Relaxed point defects in YAsTe (Pnma)

Each is one defect in a periodic cell, named by the atoms that it adds and removes. Nearby atoms may have rearranged, and its site needn't be the most stable one. Unless it was free, the lattice is the bulk crystal's, which may come from another functional.

Y in place of one As atom (As15Te16Y17, charge -2), loosely relaxed in r2SCAN+rVV10:
48
Lattice="-7.5266 -8.0863 0 7.5266 -8.0863 0 -7.5266 0 9.9008" pbc="T T T"
As -2.935 -7.04 0.239
As -3.056 -11.24 0.431
As 4.483 -10.966 0.438
As 4.448 -7.082 0.438
Y -5.438 -7.075 1.097
Te -0.633 -9.142 1.462
Te -0.636 -5.023 1.463
Te -0.548 -13.285 1.632
Y 1.722 -11.171 1.561
Y -5.787 -11.1 1.566
Y 1.686 -7.092 1.59
Te -0.5 -0.878 1.64
Y -2.027 -11.113 3.434
Te -4.407 -9.015 3.437
Y -1.962 -7.054 3.39
Y -2.029 -3.003 3.443
Y -2.345 -15.182 3.458
Te -4.472 -13.085 3.506
Te 3.043 -9.168 3.501
Te -4.428 -5.118 3.456
Y -6.732 -7.092 3.926
As -6.897 -11.09 4.599
As 0.657 -11.149 4.607
As 0.695 -7.101 4.583
As -0.713 -9.099 5.369
As -8.186 -9.028 5.38
As -8.133 -5.097 5.388
As -0.705 -5.052 5.365
Te -3.173 -11.101 6.408
Te -10.744 -7.079 6.433
Te -3.257 -7.072 6.389
Te -3.167 -3.07 6.426
Y -5.527 -13.148 6.529
Y -5.514 -1.038 6.544
Y -5.517 -9.249 6.626
Y -5.515 -4.916 6.634
Y -9.216 -9.108 8.264
Y -1.8 -9.056 8.345
Y -1.776 -5.082 8.342
Y -9.219 -5.007 8.257
Te -6.979 -15.16 8.362
Te -6.884 -7.065 8.375
Te -6.948 -11.18 8.502
Te -6.971 -2.953 8.5
As -11.817 -9.26 9.444
As -4.264 -13.019 9.463
As -4.514 -9.046 9.552
As -4.513 -5.088 9.559

Y in place of one As atom (As15Te16Y17, charge +1, atomic moments summing to 0.7 μB), loosely relaxed in r2SCAN+rVV10:
48
Lattice="-7.5266 -8.0863 0 7.5266 -8.0863 0 -7.5266 0 9.9008" pbc="T T T"
As -2.93 -7.081 0.325
As -3.031 -11.15 0.407
As 4.464 -7.078 0.417
As -3.013 -2.994 0.413
Y -5.697 -7.066 1.184
Te -0.645 -13.215 1.544
Te -0.659 -9.128 1.463
Te -0.666 -5.043 1.466
Y -5.809 -11.134 1.566
Y 1.71 -11.136 1.558
Y 1.694 -7.096 1.584
Te -0.603 -0.938 1.586
Y -2.192 -15.163 3.435
Y -2.008 -11.131 3.426
Te -4.382 -9.114 3.405
Y -2.014 -7.071 3.369
Te -4.407 -5.045 3.422
Y -2.005 -3.02 3.425
Te -4.432 -13.127 3.491
Te 3.092 -9.118 3.489
Y -6.33 -7.118 4.29
As -6.827 -11.121 4.593
As 0.702 -11.089 4.582
As 0.7 -7.063 4.555
As -0.753 -9.085 5.348
As -8.101 -5.059 5.341
As -0.746 -5.089 5.348
As -8.138 -9.113 5.367
Te -3.332 -7.08 6.348
Te -3.156 -11.112 6.414
Te -10.681 -7.074 6.412
Te -3.173 -3.045 6.412
Y -5.498 -13.156 6.511
Y -5.507 -0.993 6.508
Y -5.529 -9.29 6.728
Y -5.532 -4.868 6.708
Te -6.993 -15.145 8.317
Y -9.24 -9.11 8.266
Y -1.809 -9.06 8.318
Y -1.816 -5.063 8.31
Y -9.229 -5.021 8.258
Te -6.894 -7.071 8.411
Te -6.952 -11.216 8.502
Te -6.948 -2.919 8.497
As -11.95 -9.127 9.447
As -4.389 -13.096 9.451
As -4.507 -9.081 9.573
As -4.518 -5.042 9.566

Y in place of one Te atom (As16Te15Y17, charge +1, atomic moments summing to 1.3 μB), loosely relaxed in r2SCAN+rVV10:
48
Lattice="-7.5266 -8.0863 0 7.5266 -8.0863 0 -7.5266 0 9.9008" pbc="T T T"
As -3.077 -7.007 0.347
As -3.078 -10.955 0.375
As 4.523 -7.099 0.422
As -3.029 -3.055 0.355
Te -0.544 -5.182 1.332
Te -0.557 -9.007 1.416
Te -0.646 -13.096 1.458
Y -5.729 -11.187 1.488
Y -5.831 -7.077 1.543
Te -0.618 -1.05 1.463
Y 1.745 -11.122 1.555
Y 1.964 -7.017 1.929
Y -1.978 -11.046 3.32
Y -2.005 -3.07 3.333
Y -1.974 -15.152 3.39
Te -4.369 -9.079 3.39
Y -2.032 -7.043 3.368
Te -4.401 -5.062 3.44
Te 3.201 -9.167 3.549
Te -4.306 -13.038 3.575
As -6.822 -11.1 4.517
As -6.785 -7.053 4.55
As 0.735 -11.095 4.558
As 0.694 -7.03 4.622
As -8.204 -9.081 5.346
As -0.741 -9.083 5.332
As -8.247 -5.054 5.335
As -0.752 -5.049 5.349
Y -5.396 -9.109 6.319
Te -3.077 -11.083 6.39
Te -3.094 -7.063 6.406
Te -10.699 -7.047 6.363
Te -3.196 -3.115 6.354
Y -5.52 -13.081 6.524
Y -5.521 -5.105 6.505
Y -5.538 -0.99 6.534
Y -9.563 -9.177 8.224
Y -1.682 -9.066 8.327
Y -9.324 -5.029 8.262
Te -6.926 -15.071 8.421
Te -6.935 -10.917 8.398
Y -1.854 -4.999 8.403
Te -6.878 -3.062 8.402
Y -6.831 -7.53 8.973
As -4.533 -13.094 9.475
As -12.071 -9.038 9.52
As -4.401 -9.018 9.523
As -4.776 -5.475 9.493

Y in place of one Te atom (As16Te15Y17, charge +3), relaxed in r2SCAN+rVV10:
48
Lattice="-7.5266 -8.0863 0 7.5266 -8.0863 0 -7.5266 0 9.9008" pbc="T T T"
As -3.082 -11.093 0.345
As -3.009 -7.069 0.314
As -3.06 -3.033 0.345
As 4.519 -7.056 0.406
Te -0.55 -5.189 1.317
Te -0.636 -9.076 1.43
Te -0.649 -13.135 1.459
Y -5.764 -11.147 1.529
Y -5.815 -7.095 1.537
Te -0.639 -1.041 1.453
Y 1.739 -11.142 1.554
Y 2.001 -7.023 2.001
Y -2.001 -3.077 3.317
Y -1.978 -15.166 3.394
Y -1.981 -11.092 3.365
Te -4.381 -9.096 3.407
Y -2.043 -7.062 3.372
Te -4.39 -5.073 3.414
Te -4.314 -13.021 3.598
Te 3.203 -9.205 3.553
As -6.813 -11.104 4.512
As 0.734 -11.103 4.558
As -6.778 -7.051 4.559
As 0.679 -7.046 4.628
As -8.21 -9.093 5.312
As -0.751 -9.091 5.342
As -8.236 -5.064 5.347
As -0.754 -5.058 5.33
Y -5.455 -9.107 6.344
Te -3.159 -3.1 6.338
Te -3.129 -11.034 6.383
Te -3.117 -7.072 6.406
Te -10.687 -7.046 6.358
Y -5.456 -5.03 6.444
Y -5.528 -13.09 6.525
Y -5.531 -1.001 6.526
Y -9.496 -9.188 8.149
Y -9.415 -4.93 8.208
Y -1.698 -9.049 8.336
Y -1.769 -5.024 8.347
Te -6.898 -15.104 8.425
Te -6.915 -10.926 8.416
Te -6.889 -3.095 8.407
Y -6.878 -7.409 9.212
As -4.516 -13.12 9.475
As -12.041 -9.082 9.48
As -4.496 -8.945 9.521
As -4.65 -5.27 9.476

Y in place of one Te atom (As16Te15Y17, charge +5), loosely relaxed in r2SCAN+rVV10:
48
Lattice="-7.5266 -8.0863 0 7.5266 -8.0863 0 -7.5266 0 9.9008" pbc="T T T"
As -3.196 -11.272 0.398
As 4.299 -10.95 0.397
As -3.142 -7.121 0.417
As 4.541 -7.076 0.395
Te -0.634 -9.025 1.407
Te -0.645 -5.166 1.394
Te -0.669 -13.154 1.503
Te -0.672 -1.036 1.498
Y 1.66 -11.117 1.613
Y -5.844 -7.096 1.598
Y 1.669 -3.089 1.586
Y 1.827 -7.1 1.68
Y -2.022 -11.089 3.343
Y -1.995 -3.062 3.346
Y -2.001 -15.158 3.447
Te -4.398 -9.116 3.44
Y -2.035 -7.08 3.399
Te -4.362 -5.049 3.425
Te -4.381 -13.131 3.534
Te 3.183 -9.113 3.546
As -6.627 -7.067 4.536
As -6.731 -11.199 4.566
As 0.809 -10.99 4.561
As 0.784 -7.062 4.586
As -8.161 -9.187 5.344
As -0.693 -9.049 5.344
As -0.694 -5.113 5.338
As -8.174 -4.937 5.301
Te -2.987 -11.173 6.373
Y -5.252 -9.333 6.407
Te -3.12 -7.082 6.415
Y -5.189 -4.805 6.388
Te -2.962 -2.968 6.37
Y -5.497 -13.159 6.544
Te -10.559 -7.073 6.58
Y -5.495 -1.012 6.565
Y -7.594 -6.977 7.097
Y -1.698 -9.053 8.347
Y -1.685 -5.082 8.345
Te -6.876 -11.033 8.43
Te -6.913 -3.175 8.416
Te -6.838 -15.157 8.455
Y -9.51 -9.323 8.561
Y -9.578 -4.801 8.586
As -4.554 -8.899 9.411
As -4.52 -5.206 9.427
As -12.169 -9.14 9.544
As -4.699 -13.083 9.55

Y in place of one Te atom (As16Te15Y17, charge -1, atomic moments summing to 1.3 μB), relaxed in r2SCAN+rVV10:
48
Lattice="-7.5266 -8.0863 0 7.5266 -8.0863 0 -7.5266 0 9.9008" pbc="T T T"
As 4.47 -7.056 0.346
As -3.074 -7.026 0.342
As -3.047 -10.899 0.405
As -3.028 -3.177 0.389
Te -0.448 -5.193 1.369
Te -0.614 -13.088 1.458
Y -5.69 -11.19 1.458
Y 1.803 -11.096 1.496
Te -0.493 -9.007 1.498
Y -5.823 -7.08 1.519
Te -0.608 -1.061 1.457
Y 2.022 -7.02 1.908
Y -1.966 -11.037 3.316
Y -1.998 -3.109 3.303
Y -1.951 -15.164 3.378
Te -4.375 -9.071 3.403
Y -2.029 -7.042 3.365
Te -4.413 -5.069 3.423
Te 3.234 -9.182 3.537
Te -4.269 -13.033 3.556
As -6.831 -11.139 4.494
As 0.738 -11.082 4.547
As -6.798 -7.049 4.571
As 0.699 -7.043 4.618
As -8.197 -9.117 5.329
As -0.742 -9.084 5.339
As -0.75 -5.063 5.35
As -8.227 -5.028 5.329
Te -3.201 -3.108 6.341
Te -3.115 -11.074 6.396
Y -5.442 -9.099 6.367
Te -10.699 -7.054 6.376
Te -3.097 -7.072 6.414
Y -5.526 -13.086 6.53
Y -5.546 -5.119 6.527
Y -5.54 -0.999 6.531
Y -9.518 -9.184 8.212
Y -9.328 -5 8.273
Te -6.971 -15.088 8.412
Te -6.934 -10.957 8.41
Y -1.761 -9.098 8.37
Y -1.905 -4.972 8.425
Te -6.887 -3.037 8.406
Y -6.953 -7.453 9.115
As -4.511 -8.895 9.403
As -4.82 -5.442 9.439
As -4.487 -13.137 9.492
As -12.033 -9.043 9.525

Y in place of one Te atom (As16Te15Y17, charge -3), loosely relaxed in r2SCAN+rVV10:
48
Lattice="-7.5266 -8.0863 0 7.5266 -8.0863 0 -7.5266 0 9.9008" pbc="T T T"
As 4.383 -7.111 0.245
As -3.091 -10.964 0.429
As -3.204 -7.065 0.438
As -3.111 -3.132 0.434
Te -0.49 -9.012 1.439
Te -0.476 -5.241 1.363
Te -0.627 -13.127 1.497
Y 1.775 -11.054 1.5
Y 1.799 -3.165 1.505
Te -0.618 -1.077 1.511
Y -5.849 -7.098 1.571
Y 1.887 -7.101 1.661
Y -1.996 -11.043 3.304
Y -1.94 -3.139 3.332
Te -4.369 -9.102 3.396
Y -1.985 -7.091 3.359
Te -4.329 -5.056 3.377
Y -1.922 -15.167 3.517
Te -4.256 -13.16 3.486
Te 3.26 -9.147 3.492
As -6.864 -11.303 4.52
As 0.746 -11.085 4.574
As 0.738 -7.181 4.571
As -6.762 -7.002 4.713
As -0.661 -5.135 5.31
As -0.722 -9.113 5.361
As -8.06 -8.893 5.505
As -8.154 -5.009 5.481
Y -5.36 -9.266 6.337
Y -5.21 -4.888 6.329
Te -3.098 -11.171 6.377
Te -3.061 -7.113 6.376
Te -3.017 -2.941 6.382
Y -5.56 -13.163 6.491
Te -10.709 -7.048 6.484
Y -5.515 -1.009 6.547
Y -7.041 -6.875 7.887
Te -7.011 -15.16 8.443
Te -6.936 -11.069 8.423
Y -1.901 -9.141 8.42
Y -1.896 -4.996 8.42
Te -6.932 -3.116 8.409
Y -9.432 -9.089 8.461
Y -9.537 -4.968 8.476
As -4.936 -8.667 9.21
As -4.811 -5.405 9.265
As -4.597 -13.092 9.569
As -12.071 -9.104 9.559

Y in place of one Te atom (As16Te15Y17, charge +2, atomic moments summing to 0.7 μB), loosely relaxed in r2SCAN+rVV10:
48
Lattice="-7.5266 -8.0863 0 7.5266 -8.0863 0 -7.5266 0 9.9008" pbc="T T T"
As -2.991 -7.059 0.312
As -3.063 -3.016 0.349
As -3.096 -11.077 0.356
As 4.536 -7.062 0.416
Te -0.541 -5.187 1.32
Te -0.639 -13.117 1.454
Y -5.75 -11.165 1.525
Te -0.625 -9.076 1.463
Y -5.808 -7.086 1.531
Te -0.618 -1.041 1.461
Y 1.747 -11.127 1.558
Y 1.989 -7.018 1.926
Y -2.004 -3.073 3.321
Y -1.977 -15.163 3.387
Y -1.985 -11.084 3.355
Te -4.377 -9.084 3.402
Y -2.033 -7.056 3.372
Te -4.395 -5.073 3.428
Te -4.311 -13.03 3.58
Te 3.199 -9.177 3.554
As -6.819 -11.1 4.518
As 0.738 -11.101 4.56
As -6.782 -7.036 4.552
As 0.7 -7.041 4.612
As -8.203 -9.089 5.332
As -0.738 -9.087 5.339
As -8.24 -5.054 5.34
As -0.743 -5.056 5.334
Y -5.423 -9.095 6.339
Te -3.189 -3.132 6.326
Te -3.115 -11.042 6.375
Te -3.107 -7.07 6.406
Te -10.666 -7.044 6.38
Y -5.514 -13.086 6.522
Y -5.511 -5.093 6.503
Y -5.527 -0.998 6.524
Y -9.535 -9.234 8.164
Y -9.375 -4.909 8.225
Y -1.699 -9.051 8.336
Te -6.903 -15.093 8.419
Te -6.912 -10.928 8.405
Y -1.797 -5.016 8.357
Te -6.876 -3.058 8.409
Y -6.98 -7.501 9.144
As -4.501 -13.106 9.476
As -12.048 -9.07 9.499
As -4.485 -8.921 9.516
As -4.687 -5.342 9.488

Y in place of one Te atom (As16Te15Y17, charge +4, atomic moments summing to 0.5 μB), loosely relaxed in r2SCAN+rVV10:
48
Lattice="-7.5266 -8.0863 0 7.5266 -8.0863 0 -7.5266 0 9.9008" pbc="T T T"
As -3.178 -11.24 0.413
As 4.33 -10.987 0.415
As -3.113 -7.096 0.403
As 4.512 -7.076 0.376
Te -0.623 -9.037 1.425
Te -0.623 -5.151 1.405
Te -0.66 -13.152 1.492
Te -0.667 -1.034 1.492
Y -5.843 -11.171 1.586
Y 1.669 -11.11 1.603
Y -5.832 -7.096 1.583
Y 1.812 -7.091 1.647
Y -2.01 -11.088 3.345
Y -2.008 -15.162 3.432
Te -4.388 -9.108 3.444
Y -2.022 -7.084 3.391
Te -4.358 -5.052 3.431
Y -1.995 -3.064 3.351
Te -4.378 -13.136 3.53
Te 3.18 -9.116 3.537
As -6.645 -7.058 4.519
As -6.733 -11.183 4.565
As 0.806 -11.019 4.568
As 0.78 -7.065 4.581
As -8.17 -9.195 5.343
As -0.69 -9.064 5.344
As -0.689 -5.105 5.335
As -8.197 -4.947 5.308
Te -3.003 -11.166 6.376
Y -5.26 -9.279 6.43
Te -3.077 -7.086 6.406
Y -5.226 -4.875 6.421
Te -2.995 -2.985 6.381
Y -5.502 -13.147 6.543
Te -10.593 -7.073 6.574
Y -5.498 -1.017 6.561
Y -7.605 -7.005 7.111
Y -1.708 -9.064 8.35
Y -1.705 -5.068 8.35
Te -6.859 -15.155 8.444
Te -6.883 -11.028 8.43
Te -6.902 -3.145 8.424
Y -9.503 -9.317 8.557
Y -9.536 -4.799 8.576
As -4.561 -8.931 9.428
As -4.548 -5.184 9.435
As -4.665 -13.087 9.545
As -12.161 -9.129 9.546

Y in place of one Te atom (As16Te15Y17, charge -2, atomic moments summing to 0.7 μB), loosely relaxed in r2SCAN+rVV10:
48
Lattice="-7.5266 -8.0863 0 7.5266 -8.0863 0 -7.5266 0 9.9008" pbc="T T T"
As 4.448 -7.033 0.322
As -3.039 -10.904 0.397
As -3.092 -7.041 0.355
As -2.996 -3.24 0.42
Te -0.413 -5.23 1.401
Te -0.601 -13.084 1.461
Y -5.685 -11.204 1.466
Y 1.845 -11.078 1.462
Te -0.48 -9.016 1.494
Y -5.817 -7.083 1.536
Te -0.609 -1.071 1.46
Y 2.043 -7.027 1.887
Y -1.954 -11.035 3.325
Y -1.985 -3.137 3.304
Y -1.933 -15.164 3.389
Te -4.365 -9.082 3.419
Y -2.024 -7.058 3.37
Te 3.263 -9.17 3.522
Te -4.405 -5.071 3.45
Te -4.243 -13.044 3.561
As -6.826 -11.171 4.492
As 0.726 -11.057 4.533
As -6.826 -7.065 4.589
As 0.706 -7.059 4.61
As -8.161 -9.139 5.331
As -8.204 -5 5.329
As -0.733 -9.07 5.356
As -0.728 -5.069 5.352
Te -3.201 -3.116 6.342
Te -3.132 -11.076 6.384
Y -5.448 -9.098 6.375
Te -3.112 -7.062 6.398
Te -10.702 -7.042 6.368
Y -5.525 -13.096 6.528
Y -5.56 -5.097 6.499
Y -5.535 -0.993 6.518
Y -9.526 -9.176 8.217
Y -9.342 -4.981 8.297
Te -6.979 -15.102 8.421
Te -6.936 -10.96 8.403
Y -1.821 -9.097 8.394
Y -1.897 -4.982 8.415
Te -6.9 -3.016 8.399
Y -7.009 -7.394 9.139
As -4.605 -8.824 9.341
As -4.84 -5.398 9.411
As -4.477 -13.149 9.504
As -12.046 -9.057 9.521

As in place of one Y atom (As17Te16Y15, charge -2), relaxed in r2SCAN+rVV10:
48
Lattice="-7.5266 -8.0863 0 7.5266 -8.0863 0 -7.5266 0 9.9008" pbc="T T T"
As -2.942 -11.29 0.445
As 4.505 -10.985 0.407
As 4.504 -7.099 0.415
As -3.07 -6.744 0.536
As -5.272 -7.801 0.953
Te -0.615 -13.179 1.493
Y -5.79 -11.125 1.481
Te -0.654 -9.073 1.49
Te -0.589 -5.009 1.48
Te -0.675 -1.014 1.507
Y 1.729 -11.15 1.576
Y 1.722 -7.084 1.577
Y -2.003 -15.15 3.386
Y -2.019 -11.128 3.377
Te -4.361 -9.071 3.426
Y -2.042 -6.986 3.381
Y -2.057 -3.011 3.409
Te -4.421 -13.123 3.489
Te 3.102 -9.079 3.503
Te -4.418 -5.022 3.5
As -6.828 -7.03 4.535
As -6.829 -11.066 4.564
As 0.724 -11.103 4.568
As 0.724 -7.045 4.565
As -0.731 -9.089 5.34
As -8.271 -9.077 5.383
As -8.264 -5.064 5.372
As -0.734 -5.031 5.366
Te -3.213 -11.067 6.389
Te -10.698 -7.079 6.438
Te -3.133 -7.063 6.425
Y -5.548 -9.046 6.517
Y -5.509 -5.044 6.51
Te -3.111 -3.031 6.464
Y -5.53 -1.063 6.524
Y -5.51 -13.124 6.556
Y -1.745 -9.073 8.345
Y -9.347 -5.006 8.316
Te -6.848 -15.185 8.433
Te -6.921 -11.066 8.432
Y -9.267 -9.017 8.415
Te -6.915 -7.022 8.434
Y -1.705 -5.055 8.37
Te -7.054 -3.076 8.384
As -11.921 -9.525 9.314
As -4.517 -9.052 9.522
As -4.447 -5.111 9.53
As -4.454 -12.937 9.555

As in place of one Y atom (As17Te16Y15, charge -4), loosely relaxed in r2SCAN+rVV10:
48
Lattice="-7.5266 -8.0863 0 7.5266 -8.0863 0 -7.5266 0 9.9008" pbc="T T T"
As 4.468 -11.069 0.336
As -2.976 -11.098 0.414
As -3.035 -7.08 0.391
As 4.456 -7.032 0.359
Te -0.62 -5.018 1.432
Te -0.959 -1.082 1.403
Te -0.601 -13.219 1.466
Y 1.778 -11.226 1.531
Te -0.561 -9.108 1.452
Y 1.756 -7.049 1.513
Y -5.84 -10.962 1.588
As -5.934 -8.101 2.138
Y -1.979 -7.021 3.348
Y -2.019 -15.096 3.409
Te -4.407 -13.108 3.439
Y -1.903 -11.178 3.376
Y -2.111 -3.059 3.408
Te 3.106 -9.063 3.455
Te -4.389 -5.068 3.47
Te -4.071 -9.158 3.659
As -6.883 -7.387 4.39
As -6.835 -11.137 4.528
As 0.765 -7.023 4.532
As 0.713 -11.063 4.585
As -8.275 -9.227 5.301
As -0.675 -8.987 5.326
As -0.718 -5.046 5.334
As -8.19 -4.832 5.383
Te -3.223 -11.071 6.404
Te -10.649 -7.057 6.386
Te -3.162 -7.007 6.421
Y -5.541 -5.017 6.421
Y -5.499 -13.157 6.543
Y -5.545 -9.088 6.468
Te -3.173 -3.019 6.453
Y -5.51 -0.972 6.519
Y -9.263 -9.062 8.341
Y -1.777 -9.035 8.265
Te -6.912 -7.016 8.349
Y -9.308 -4.976 8.301
Te -6.937 -15.155 8.409
Te -6.893 -11.098 8.418
Y -1.73 -5.034 8.358
Te -6.926 -2.97 8.422
As -11.957 -9.087 9.537
As -4.507 -9.05 9.473
As -12.004 -5.15 9.498
As -4.48 -4.971 9.488

As in place of one Y atom (As17Te16Y15, charge -1, atomic moments summing to 0.6 μB), relaxed in r2SCAN+rVV10:
48
Lattice="-7.5266 -8.0863 0 7.5266 -8.0863 0 -7.5266 0 9.9008" pbc="T T T"
As 4.496 -7.093 0.408
As -3 -2.93 0.395
As -2.985 -11.262 0.453
As -3.09 -6.87 0.48
As -5.417 -7.754 1.046
Te -0.646 -13.169 1.484
Te -0.641 -9.091 1.481
Te -0.629 -5.038 1.47
Te -0.667 -1.026 1.492
Y -5.808 -11.159 1.557
Y 1.739 -11.173 1.565
Y 1.725 -7.095 1.579
Y -1.996 -15.152 3.388
Y -2.018 -11.122 3.38
Te -4.383 -9.07 3.431
Y -2.038 -7.018 3.387
Y -2.061 -3.025 3.416
Te -4.41 -13.141 3.501
Te 3.115 -9.087 3.488
Te -4.406 -5.043 3.48
As -6.821 -7.024 4.539
As -6.829 -11.075 4.571
As 0.73 -11.094 4.559
As 0.728 -7.044 4.564
As -0.73 -9.087 5.338
As -8.268 -9.077 5.38
As -8.253 -5.053 5.372
As -0.733 -5.04 5.366
Te -3.191 -11.062 6.389
Te -10.674 -7.068 6.437
Te -3.134 -7.06 6.425
Y -5.542 -9.049 6.519
Y -5.494 -5.038 6.495
Te -3.113 -3.017 6.469
Y -5.52 -1.021 6.495
Y -5.501 -13.12 6.555
Y -1.739 -9.063 8.34
Y -9.302 -4.977 8.315
Te -6.871 -15.164 8.436
Te -6.912 -11.071 8.434
Y -9.247 -9.026 8.387
Te -6.905 -7.02 8.435
Y -1.719 -5.047 8.36
Te -6.948 -3.033 8.409
As -11.962 -9.387 9.37
As -4.448 -12.984 9.515
As -4.5 -9.064 9.517
As -4.481 -5.1 9.526

Te in place of one Y atom (As16Te17Y15, charge +1), relaxed in r2SCAN+rVV10:
48
Lattice="-7.5266 -8.0863 0 7.5266 -8.0863 0 -7.5266 0 9.9008" pbc="T T T"
As 4.488 -7.092 0.343
As -2.982 -11.159 0.375
As -3.018 -7.074 0.423
As -2.976 -3.008 0.352
Te -0.694 -13.112 1.423
Te -0.61 -9.115 1.446
Te -0.597 -5.065 1.443
Te -0.664 -1.054 1.435
Y -5.741 -11.137 1.53
Y 1.776 -11.137 1.512
Y 1.754 -7.099 1.53
Te -6.218 -7.066 2.092
Y -1.998 -7.075 3.346
Y -2.133 -15.173 3.376
Y -2.005 -11.087 3.382
Y -2.011 -3.076 3.355
Te -4.404 -13.129 3.466
Te -4.388 -9.107 3.503
Te 3.117 -9.126 3.463
Te -4.393 -5.051 3.499
As -6.795 -11.133 4.54
As 0.753 -11.077 4.543
As 0.757 -7.067 4.53
As -6.905 -7.069 4.732
As -8.333 -9.193 5.321
As -0.692 -9.1 5.315
As -0.703 -5.088 5.31
As -8.307 -5.021 5.31
Te -3.096 -11.136 6.39
Te -10.647 -7.074 6.414
Te -3.113 -7.074 6.38
Te -3.082 -3.012 6.393
Y -5.488 -13.158 6.523
Y -5.465 -9.133 6.497
Y -5.473 -5.023 6.504
Y -5.48 -0.99 6.523
Y -1.699 -9.063 8.275
Y -9.247 -5.055 8.343
Y -1.704 -5.055 8.272
Te -6.832 -15.156 8.442
Te -6.888 -11.106 8.394
Y -9.268 -9.053 8.352
Te -6.86 -7.066 8.373
Te -6.859 -3.028 8.398
As -4.445 -13.122 9.533
As -4.467 -9.084 9.465
As -4.468 -5.044 9.474
As -11.993 -9.062 9.559

Te in place of one Y atom (As16Te17Y15, charge -1), loosely relaxed in r2SCAN+rVV10:
48
Lattice="-7.5266 -8.0863 0 7.5266 -8.0863 0 -7.5266 0 9.9008" pbc="T T T"
As 4.505 -10.99 0.407
As 4.483 -7.106 0.419
As -2.946 -11.317 0.465
As -2.952 -6.715 0.541
Te -5.39 -7.746 1.052
Te -0.62 -13.207 1.485
Te -0.657 -9.092 1.505
Te -0.616 -5.031 1.482
Y 1.722 -3.058 1.479
Te -0.752 -1.062 1.503
Y 1.732 -11.165 1.574
Y 1.715 -7.101 1.584
Y -2.029 -15.165 3.397
Y -2.001 -11.165 3.38
Y -2.027 -7.004 3.417
Y -2.086 -3.037 3.434
Te -4.433 -13.138 3.489
Te -4.335 -9.119 3.499
Te 3.087 -9.096 3.504
Te -4.423 -5.048 3.497
As -6.838 -7.049 4.541
As -6.843 -11.085 4.561
As 0.73 -11.115 4.563
As 0.73 -7.055 4.575
As -0.73 -9.101 5.341
As -8.281 -9.09 5.386
As -8.26 -5.08 5.365
As -0.738 -5.04 5.377
Te -3.219 -11.071 6.382
Te -10.697 -7.089 6.444
Te -3.145 -7.063 6.432
Y -5.559 -9.057 6.53
Y -5.508 -5.043 6.509
Te -3.115 -3.024 6.5
Y -5.531 -1.071 6.506
Y -5.502 -13.128 6.553
Y -1.775 -9.087 8.336
Y -9.317 -4.997 8.281
Te -6.888 -15.2 8.394
Te -6.915 -11.092 8.443
Y -9.218 -9.003 8.419
Te -6.895 -7.016 8.436
Y -1.721 -5.063 8.377
Te -7.043 -3.064 8.388
As -11.862 -9.536 9.273
As -4.421 -12.954 9.544
As -4.528 -9.061 9.527
As -4.463 -5.119 9.536

Te in place of one Y atom (As16Te17Y15, charge -3), loosely relaxed in r2SCAN+rVV10:
48
Lattice="-7.5266 -8.0863 0 7.5266 -8.0863 0 -7.5266 0 9.9008" pbc="T T T"
As 4.456 -11.096 0.328
As -2.946 -11.121 0.413
As -2.984 -7.077 0.373
As 4.441 -7.032 0.359
Te -0.617 -5.026 1.439
Te -1.071 -1.13 1.381
Te -0.608 -13.226 1.476
Y 1.781 -11.238 1.546
Te -0.563 -9.126 1.458
Y 1.749 -7.068 1.525
Y -5.823 -11.009 1.555
Te -5.915 -8.027 2.025
Y -2.053 -15.109 3.408
Te -4.409 -13.111 3.44
Y -1.882 -11.197 3.385
Y -1.957 -7.027 3.358
Y -2.11 -3.076 3.428
Te 3.097 -9.077 3.464
Te -4.376 -5.068 3.501
Te -4.037 -9.176 3.734
As -6.817 -11.124 4.522
As -6.927 -7.259 4.468
As 0.774 -7.03 4.54
As 0.736 -11.066 4.599
As -8.265 -9.211 5.303
As -0.66 -9.009 5.338
As -0.706 -5.046 5.336
As -8.193 -4.844 5.415
Te -3.231 -11.078 6.406
Te -10.638 -7.061 6.387
Te -3.147 -7.001 6.419
Y -5.497 -13.166 6.547
Y -5.547 -9.084 6.493
Y -5.513 -5.003 6.463
Te -3.142 -3.023 6.453
Y -5.486 -0.981 6.528
Y -9.213 -9.066 8.324
Y -1.789 -9.04 8.254
Y -9.297 -4.982 8.304
Te -6.938 -15.169 8.411
Te -6.876 -11.112 8.428
Te -6.887 -7.01 8.363
Y -1.721 -5.042 8.363
Te -6.931 -2.965 8.425
As -11.877 -9.129 9.481
As -4.527 -9.059 9.474
As -12.002 -5.168 9.497
As -4.482 -4.977 9.49

Te in place of one Y atom (As16Te17Y15, charge -2, atomic moments summing to 0.6 μB), loosely relaxed in r2SCAN+rVV10:
48
Lattice="-7.5266 -8.0863 0 7.5266 -8.0863 0 -7.5266 0 9.9008" pbc="T T T"
As -2.96 -11.29 0.447
As 4.497 -10.996 0.416
As 4.481 -7.097 0.41
As -2.938 -6.725 0.59
Te -5.382 -7.727 1.005
Te -0.63 -13.209 1.471
Y -5.782 -11.089 1.498
Te -0.65 -9.1 1.506
Te -0.59 -5.02 1.49
Te -0.751 -1.044 1.493
Y 1.732 -11.177 1.588
Y 1.72 -7.095 1.589
Y -2.029 -15.162 3.396
Y -2.001 -11.168 3.403
Y -2.007 -7.021 3.45
Y -2.071 -3.03 3.433
Te -4.423 -13.129 3.486
Te 3.096 -9.101 3.499
Te -4.395 -5.052 3.512
Te -4.289 -9.139 3.567
As -6.829 -7.064 4.528
As 0.712 -11.169 4.567
As -6.833 -11.045 4.564
As 0.692 -7.058 4.573
As -0.699 -9.137 5.343
As -8.276 -9.071 5.389
As -8.258 -5.107 5.37
As -0.699 -5.001 5.362
Te -3.216 -11.1 6.402
Te -10.706 -7.088 6.45
Te -3.158 -7.064 6.445
Y -5.521 -13.136 6.525
Y -5.543 -9.066 6.533
Y -5.511 -5.055 6.514
Te -3.126 -3.021 6.485
Y -5.557 -1.072 6.477
Te -6.958 -15.191 8.295
Y -1.786 -9.089 8.329
Y -9.333 -5.005 8.309
Te -6.909 -11.092 8.445
Y -9.222 -9.015 8.419
Te -6.904 -7.022 8.443
Y -1.728 -5.054 8.358
Te -7.05 -3.068 8.399
As -11.884 -9.511 9.229
As -4.533 -9.063 9.533
As -4.469 -5.101 9.531
As -4.426 -12.969 9.566
